Relaxed point defects in NdPdP (P63/mmc)

Each is one defect in a periodic cell, named by the atoms that it adds and removes. Nearby atoms may have rearranged, and its site needn't be the most stable one. Unless it was free, the lattice is the bulk crystal's, which may come from another functional.

One interstitial F atom (FNd24P24Pd24), relaxed in r2SCAN with the lattice free:
73
Lattice="-4.2107 -7.2932 7.9344 -8.4215 0 -7.9345 4.2107 -7.2932 -7.9345" pbc="T T T"
Nd -4.165 -7.276 -11.881
Nd -0.042 -7.275 -11.881
P -6.311 -8.494 -9.98
Pd -4.214 -9.715 -9.915
Pd -6.317 -6.082 -9.899
P -2.102 -8.541 -9.817
P -4.231 -4.859 -9.817
Pd -2.104 -6.085 -9.639
Nd -6.313 -10.817 -7.984
Nd -8.415 -7.29 -7.918
Nd -4.212 -7.292 -7.883
Nd -0.005 -7.308 -7.883
Nd -2.094 -3.657 -7.883
Nd -6.325 -3.637 -7.936
P -6.315 -13.379 -6.795
Pd -8.381 -12.184 -6.059
Pd -4.246 -12.186 -6.059
Pd -6.316 -1.18 -6.059
P -4.233 -9.756 -5.888
P -8.398 -9.749 -5.911
P -0.012 -9.746 -5.939
Pd -6.32 -8.493 -5.91
Pd -2.124 -8.528 -5.931
Pd 2.089 -8.533 -5.91
P -6.32 -6.067 -5.939
P -2.104 -6.085 -5.862
P 2.14 -6.094 -5.888
Pd -8.427 -4.85 -5.945
Pd 0.022 -4.882 -5.931
Pd -4.209 -4.846 -5.931
P -8.417 -2.411 -5.911
P -4.218 -2.406 -5.888
F -6.315 -13.379 -4.128
Nd -10.496 -10.963 -3.993
Nd -2.132 -10.965 -3.993
Nd -6.316 -3.622 -3.993
Nd -6.315 -10.998 -3.946
Nd -8.469 -7.268 -3.94
Nd -4.208 -7.295 -3.948
Nd -0.004 -7.303 -3.948
Nd -10.529 -3.713 -3.94
Nd -2.1 -3.658 -3.948
P -0.016 -12.155 -2.075
P -10.524 -8.535 -2.075
P -8.405 -4.859 -2.075
Pd -2.116 -13.391 -1.981
Pd -8.403 -9.737 -1.981
Pd -4.205 -9.732 -1.964
Pd -0.006 -9.722 -1.987
P -6.297 -8.531 -2.045
P -2.106 -8.519 -1.965
Pd -6.302 -6.084 -1.987
Pd -2.104 -6.085 -1.964
P -4.21 -4.867 -1.965
P 0.004 -4.871 -1.965
Pd -0.004 -2.45 -1.987
Pd -4.211 -2.442 -1.964
P -2.125 -1.231 -2.045
P -4.188 -12.149 -1.883
Pd -10.525 -6.085 -1.762
Nd -2.084 -10.948 -0.002
Nd -8.308 -7.368 -0.05
Nd -4.202 -7.31 0.016
Nd -6.325 -3.672 -0.002
Nd -2.115 -3.656 0.016
Nd -0.112 -0.072 -0.05
P -2.104 -6.086 1.929
P -4.191 -9.736 1.996
Pd -6.292 -8.523 2.025
Pd -2.083 -8.521 1.99
P -6.34 -6.096 2.024
Pd -4.223 -4.886 1.99
Nd -4.156 -7.275 3.994
